Relaxed surfaces of Si2BP (I-42d)

Miller indices refer to the conventional cell with roughly a = 5.0 Å, c = 9.9 Å. A slab's termination, or an adsorbate's site, needn't be the most stable one. Unless it was free, the lattice is the bulk crystal's, which may come from another functional.

A (213) slab (12 B, 12 P and 24 Si atoms), relaxed in r2SCAN+rVV10 with the first 19 atoms held:
48
Lattice="6.0408 0 0 2.0342 10.8969 0 0 0 24.3318" pbc="T T F"
P 6.041 10.149 10.125
Si 5.926 2.951 10.534
P 0.986 0.944 10.584
Si 2.906 4.312 10.903
B 4.007 2.635 11.043
Si 6.124 6.077 11.094
B 0.986 4.327 11.502
Si 3.104 8.098 11.642
P 4.007 6.018 11.962
P 7.027 7.71 12.421
Si 5.926 9.717 12.37
Si 0.872 0.181 12.74
Si 4.09 1.946 12.93
B 4.007 9.401 12.88
B 4.993 0.196 13.339
Si 1.07 3.967 13.479
P 1.972 1.887 13.798
Si 3.892 5.586 14.207
P 4.993 3.579 14.257
P 5.579 9.363 6.896
Si 2.065 0.084 7.145
Si 2.071 3.513 7.328
B 0.046 0.035 7.441
Si 4.927 1.592 7.523
B 2.986 1.744 7.744
Si 5.124 5.505 7.854
P 6.028 3.42 8.283
P 3.044 5.061 8.74
Si 5.002 8.483 8.945
Si 1.922 6.993 8.989
B 6.043 6.765 9.171
Si 2.102 10.18 9.305
B 3.073 8.457 9.61
Si 3.12 1.345 9.782
B 1.974 5.306 14.66
Si 6.971 7.045 14.665
Si 4.02 8.757 14.818
B 5.004 7.003 15.196
Si 7.063 10.584 15.329
P 2.021 8.614 15.872
Si 2.008 1.275 16.038
B 6.053 1.21 16.14
P 5.055 10.194 16.305
Si 5.052 2.906 16.484
B 3.038 2.908 16.599
Si 2.235 4.732 16.578
Si 4.536 5.953 16.783
P 6.101 4.596 17.662

A (114) slab (24 B, 24 P and 48 Si atoms), relaxed in r2SCAN+rVV10 with the first 38 atoms held:
96
Lattice="9.2543 0 0 3.9431 12.9769 0 0 0 25.8012" pbc="T T F"
Si 6.119 6.107 10.887
Si 12.718 12.596 10.887
B 5.271 2.157 10.985
P 3.943 5.402 10.985
B 11.87 8.646 10.985
P 10.542 11.89 10.985
Si 7.058 3.074 11.083
Si 4.403 9.562 11.083
Si 1.362 2.636 11.894
Si 7.961 9.125 11.894
P 8.57 1.614 11.992
B 7.242 4.858 11.992
P 5.915 8.102 11.992
B 4.587 11.347 11.992
Si 9.159 5.458 12.09
Si 6.504 11.946 12.09
Si 4.791 1.776 12.901
Si 11.39 8.265 12.901
P 2.615 1.07 12.999
B 10.542 4.315 12.999
P 9.214 7.559 12.999
B 7.886 10.803 12.999
Si 3.075 5.231 13.097
Si 9.674 11.719 13.097
Si 6.633 4.793 13.907
Si 3.978 11.282 13.907
B 5.915 0.527 14.006
P 4.587 3.771 14.006
B 3.259 7.015 14.006
P 11.186 10.26 14.006
Si 7.832 1.127 14.104
Si 5.176 7.615 14.104
Si 10.062 3.934 14.914
Si 7.406 10.422 14.914
P 7.886 3.228 15.012
B 6.558 6.472 15.012
P 5.231 9.716 15.012
B 13.157 12.96 15.012
Si 3.613 5.417 6.664
P 2.933 0.345 6.958
P 10.235 7.137 7.146
B 7.797 11.646 7.287
Si 9.69 11.827 7.393
Si 4.622 1.672 7.456
B 1.773 5.419 7.451
Si 6.735 4.837 7.597
P 11.12 10.18 7.791
B 6.159 0.664 7.974
P 4.677 3.815 7.957
B 2.744 6.803 8.083
Si 4.753 7.292 8.131
Si 3.712 11.209 8.322
Si 7.924 1.268 8.417
P 5.158 9.6 8.831
Si 7.386 10.467 8.812
B 0.087 0.055 8.946
P 8.061 3.418 8.861
Si 10.291 4.116 8.877
B 6.514 6.455 8.866
Si 8.461 7.374 8.915
Si 1.91 0.883 9.011
Si 5.345 0.488 9.902
B 2.002 2.692 9.935
B 8.543 9.175 9.892
Si 2.584 6.928 10.039
Si 10.478 9.78 10.015
P 7.237 12.4 10.03
Si 3.899 3.299 10.054
P 9.804 5.964 10.094
Si 8.33 7.413 15.081
Si 1.766 0.871 15.168
P 9.86 5.929 15.905
Si 2.674 6.893 15.945
Si 5.378 0.336 15.971
B 8.577 9.176 15.991
B 1.982 2.696 16.059
Si 10.468 9.924 16.127
P 7.237 12.377 16.132
Si 3.847 3.456 16.163
B 5.356 2.213 16.645
Si 12.686 12.61 16.939
Si 5.975 6.207 16.953
B 11.615 8.557 17.072
Si 7.114 3.01 17.202
P 3.852 5.425 17.267
Si 4.288 9.341 17.304
P 10.529 11.894 17.284
Si 10.115 3.098 17.615
B 7.382 4.964 17.61
B 4.773 11.252 17.621
Si 7.696 9.274 17.824
Si 9.282 5.458 18.04
Si 9.871 8.096 18.134
P 8.594 1.621 18.245
Si 6.65 11.498 18.168
P 5.868 8.01 18.309

A (110) slab (6 B, 6 P and 12 Si atoms), relaxed in r2SCAN+rVV10:
24
Lattice="6.0408 0 0 -1.9724 5.7097 0 0 0 22.8254" pbc="T T F"
P -1.922 5.584 6.816
B 1.963 2.961 7.141
Si 0.325 2.032 7.284
Si 2.091 4.852 7.486
Si 2.932 2.025 8.54
B 2.947 0.061 8.784
P 5.006 2.889 8.813
Si -0.946 5.19 8.89
Si 2.106 5.163 10.373
B 6.003 0.024 10.51
P 2.008 2.878 10.519
Si -0.105 2.023 10.739
Si -1.092 4.878 12.087
P 2.994 0.023 12.307
B 5.017 2.879 12.315
Si 3.092 2.308 12.452
Si 0.04 2.335 13.935
P 5.992 0.034 14.012
B 1.961 2.916 14.041
Si 1.946 4.879 14.285
Si 3.077 1.997 15.34
Si -0.661 4.887 15.542
B 2.949 0.107 15.684
P -0.936 2.73 16.01

A (103) slab (16 B, 16 P and 32 Si atoms), relaxed in r2SCAN+rVV10 with the first 26 atoms held:
64
Lattice="9.2543 0 0 2.6556 9.5526 0 0 0 24.6613" pbc="T T F"
Si 8.346 4.112 10.413
Si 9.674 8.888 10.413
P 9.858 2.405 10.621
P 11.186 7.181 10.621
Si 2.65 3.373 10.963
Si 3.978 8.15 10.963
P 3.903 1.488 11.305
P 5.231 6.264 11.305
Si 6.079 2.169 11.513
Si 7.406 6.946 11.513
B 7.202 0.571 11.989
B 8.53 5.347 11.989
Si 9.119 1.073 12.331
Si 10.447 5.849 12.331
B 2.575 4.43 12.673
B 3.903 9.206 12.673
Si 3.035 0.443 13.148
Si 4.362 5.219 13.148
P 5.874 3.512 13.356
P 7.202 8.289 13.356
Si 7.921 4.481 13.698
Si 9.248 9.257 13.698
P 9.174 2.595 14.04
P 10.501 7.371 14.04
Si 2.095 3.277 14.249
Si 3.423 8.053 14.249
Si 9.98 8.022 7.003
P 4.357 1.296 7.643
P 5.974 6.081 7.607
B 2.433 7.222 7.555
B 0.979 2.945 7.799
Si 2.903 3.035 7.95
Si 4.328 7.639 7.947
Si 8.121 6.908 8.248
P 7.72 0.267 8.418
P 9.379 4.711 8.439
Si 6.253 1.983 8.559
Si 0.655 1.193 8.698
Si 2.117 5.745 8.848
B 4.549 9.136 9.2
B 3.372 4.326 9.341
Si 5.259 4.87 9.494
Si 6.514 9.534 9.526
B 6.553 3.372 9.909
B 7.896 8.056 9.923
B 3.292 1.719 14.746
B 4.482 6.425 14.734
Si 6.399 7.007 15.101
Si 5.191 2.304 15.199
B 7.79 5.641 15.323
B 6.622 0.886 15.468
Si 9.604 6.223 15.816
Si 8.496 1.597 15.965
Si 2.779 0.392 16.083
P 1.504 4.307 16.237
P 3.303 9.22 16.237
Si 3.761 5.532 16.421
Si 7.413 4.327 16.719
Si 8.82 8.983 16.693
B 9.052 3.275 16.88
P 5.197 3.715 17.047
P 6.655 8.363 17.016
B 10.178 7.628 17.098
Si 2.786 7.447 17.658

A (215) slab (14 B, 14 P and 28 Si atoms), relaxed in r2SCAN+rVV10 with the first 21 atoms held:
56
Lattice="9.2543 0 0 -2.6153 8.8771 0 0 0 24.0625" pbc="T T F"
P 0.644 0.903 10.212
Si 2.046 5.948 10.252
P 0 6.921 10.58
Si 3.759 3.148 10.835
B 1.972 4.062 10.948
Si 5.86 0.597 11.275
B 3.943 1.204 11.316
Si 5.475 6.557 11.428
Si 7.317 3.39 11.724
P 3.299 7.222 11.684
P 5.271 4.363 12.051
Si 9.03 0.59 12.307
B 7.242 1.505 12.419
Si -0.739 6.917 12.747
B 6.599 7.523 12.787
Si 1.492 3.999 12.9
Si 3.334 0.832 13.196
P -0.684 4.664 13.155
P 1.287 1.806 13.523
Si 2.431 6.909 13.779
B 0.644 7.824 13.891
P -0.9 6.032 7.151
Si -1.129 8.281 7.29
P 1.064 3.129 7.46
Si 1.149 5.337 7.585
Si 3.099 2.292 7.718
B 3.172 0.345 7.932
Si 2.312 8.33 8.133
Si 6.914 2.849 8.254
B 2.643 6.392 8.297
Si 4.451 5.697 8.602
P 4.697 3.468 8.735
Si 6.166 8.438 8.799
P 6.651 0.65 8.987
Si -1.508 5.659 9.342
B 5.955 6.583 9.485
Si 0.568 3.177 9.765
B 7.898 3.73 9.846
Si 2.836 0.244 9.963
Si 4.56 4.374 14.202
B 2.664 4.99 14.24
Si 6.729 1.369 14.354
P 4.638 2.172 14.582
Si 6.075 7.242 14.814
B 6.103 5.282 15.049
P 3.634 8.187 15.243
B 8.086 2.345 15.405
Si 7.853 4.328 15.359
Si 0.628 1.523 15.766
Si 1.875 4.358 15.909
Si 0.232 7.515 15.852
B 1.895 8.565 16.246
B 2.251 2.486 16.415
P -1.91 8.25 16.424
Si 4.029 1.585 16.637
P 0.071 5.393 16.745

A (101) slab (12 B, 12 P and 24 Si atoms), relaxed in r2SCAN+rVV10:
48
Lattice="4.9574 0 0 0 11.0176 0 0 0 27.0017" pbc="T T F"
P 2.601 6.668 7.249
P 4.202 1.659 7.526
Si 1.712 8.763 7.512
Si 1.637 4.798 8.237
Si 3.537 10.455 8.201
B 2.654 2.986 8.454
B 4.94 8.936 8.465
Si 4.083 7.125 8.903
Si 1.211 1.606 8.973
B 0.12 5.404 9.496
B 2.297 0.002 9.671
Si 3.767 3.907 9.953
Si 1.19 9.448 10.053
P 2.541 7.659 10.682
P 4.939 2.164 10.785
Si 1.034 6.021 11.238
Si 3.39 0.548 11.27
P 2.484 4.36 11.811
P 4.868 9.871 11.876
Si 1.236 2.602 12.625
Si 3.671 8.093 12.622
B 4.935 6.56 12.906
B 2.455 1.039 12.964
Si 3.935 4.904 13.487
Si 1.457 10.405 13.514
B 4.933 3.253 14.038
B 2.456 8.75 14.095
Si 3.714 1.69 14.376
Si 1.192 7.217 14.379
P 2.389 5.439 15.125
P 0.005 10.949 15.191
Si 0.912 3.744 15.732
Si 3.513 9.288 15.764
P 2.461 2.128 16.217
P 0.062 7.65 16.32
Si 3.669 5.862 16.949
Si 1.288 0.385 17.049
B 4.775 4.29 17.331
B 2.599 9.905 17.505
Si 3.69 2.686 18.028
Si 1.604 8.184 18.099
B 0.175 1.306 18.548
B 2.461 6.373 18.537
Si 1.059 4.854 18.801
Si 4.115 10.511 18.764
P 1.723 2.633 19.476
Si 4.191 6.547 19.49
P 0.123 8.642 19.753
